Relaxed crystal structures

Cs2Hg5Cd (Amm2), relaxed in r2SCAN+rVV10:
{"group": "Amm2", "cell": {"a": 5.158, "b": 8.114, "c": 13.434}, "sites": [["Cs", "2a", 0, 0, 0.6667], ["Cs", "2b", 0.5, 0, 0.3458], ["Cd", "2a", 0, 0, 0.1333], ["Hg", "4d", 0, 0.2004, 0.9354], ["Hg", "2b", 0.5, 0, 0.8657], ["Hg", "4e", 0.5, 0.1965, 0.0798]]}

Cs2Hg5Cd (Cmcm), relaxed in r2SCAN+rVV10:
{"group": "Cmcm", "cell": {"a": 17.095, "b": 13.713, "c": 5.279}, "sites": [["Cs", "8g", 0.1796, 0.3578, 0.25], ["Cd", "4a", 0, 0, 0], ["Hg", "4c", 0, 0.2108, 0.25], ["Hg", "8g", 0.1673, 0.065, 0.25], ["Hg", "8g", 0.0994, 0.8142, 0.25]]}

Ba2HgCd2Bi3 (Cmcm), relaxed in r2SCAN+rVV10:
{"group": "Cmcm", "cell": {"a": 22.676, "b": 6.817, "c": 6.779}, "sites": [["Ba", "8g", 0.1156, 0.2349, 0.25], ["Cd", "8e", 0.2486, 0, 0], ["Hg", "4b", 0, 0.5, 0], ["Bi", "4a", 0, 0, 0], ["Bi", "8g", 0.3325, 0.2396, 0.25]]}

Ba7HgTe6 (C2/m), relaxed in PBE:
{"group": "C2/m", "cell": {"a": 21.649, "b": 4.949, "c": 12.39, "beta": 111.41}, "sites": [["Hg", "2a", 0, 0, 0], ["Te", "4i", 0.1455, 0, 0.4358], ["Te", "4i", 0.2871, 0, 0.8609], ["Te", "4i", 0.4294, 0, 0.2866], ["Ba", "2c", 0, 0, 0.5], ["Ba", "4i", 0.1424, 0, 0.9255], ["Ba", "4i", 0.2849, 0, 0.3525], ["Ba", "4i", 0.4241, 0, 0.7716]]}

Ba4HgBi2 (I4/mcm), relaxed in r2SCAN+rVV10:
{"group": "I4/mcm", "cell": {"a": 13.744, "c": 6.27}, "sites": [["Ba", "16k", 0.0823, 0.2315, 0], ["Hg", "4a", 0, 0, 0.25], ["Bi", "8h", 0.16, 0.66, 0]]}

Ba4CdSi6 (P-6m2), relaxed in PBE:
{"group": "P-6m2", "cell": {"a": 8.714, "c": 4.866}, "sites": [["Ba", "1b", 0, 0, 0.5], ["Ba", "3k", 0.5103, 0.4897, 0.5], ["Cd", "1c", "1/3", "2/3", 0], ["Si", "3j", 0.1552, 0.8448, 0], ["Si", "3j", 0.8375, 0.1625, 0]]}

Ba4CdGe6 (P-6m2), relaxed in PBE:
{"group": "P-6m2", "cell": {"a": 8.964, "c": 4.879}, "sites": [["Ba", "1b", 0, 0, 0.5], ["Ba", "3k", 0.5078, 0.4922, 0.5], ["Cd", "1c", "1/3", "2/3", 0], ["Ge", "3j", 0.1589, 0.8411, 0], ["Ge", "3j", 0.8307, 0.1693, 0]]}

Ba4CdSn6 (P-6m2), relaxed in PBE:
{"group": "P-6m2", "cell": {"a": 9.671, "c": 5.062}, "sites": [["Ba", "1b", 0, 0, 0.5], ["Ba", "3k", 0.5026, 0.4974, 0.5], ["Cd", "1c", "1/3", "2/3", 0], ["Sn", "3j", 0.1645, 0.8355, 0], ["Sn", "3j", 0.8183, 0.1817, 0]]}

Ba4CdSn6 (P-6m2), relaxed in r2SCAN+rVV10:
{"group": "P-6m2", "cell": {"a": 9.548, "c": 5.04}, "sites": [["Ba", "1b", 0, 0, 0.5], ["Ba", "3k", 0.5036, 0.4964, 0.5], ["Cd", "1c", "1/3", "2/3", 0], ["Sn", "3j", 0.165, 0.835, 0], ["Sn", "3j", 0.8194, 0.1806, 0]]}

Ba4HgSn6 (P-6m2), relaxed in r2SCAN+rVV10:
{"group": "P-6m2", "cell": {"a": 9.522, "c": 5.045}, "sites": [["Ba", "1b", 0, 0, 0.5], ["Ba", "3k", 0.5011, 0.4989, 0.5], ["Hg", "1c", "1/3", "2/3", 0], ["Sn", "3j", 0.1644, 0.8356, 0], ["Sn", "3j", 0.8178, 0.1822, 0]]}

Ba4CdPb6 (P-6m2), relaxed in r2SCAN+rVV10:
{"group": "P-6m2", "cell": {"a": 9.728, "c": 5.095}, "sites": [["Ba", "1b", 0, 0, 0.5], ["Ba", "3k", 0.4987, 0.5013, 0.5], ["Cd", "1c", "1/3", "2/3", 0], ["Pb", "3j", 0.1654, 0.8346, 0], ["Pb", "3j", 0.809, 0.191, 0]]}
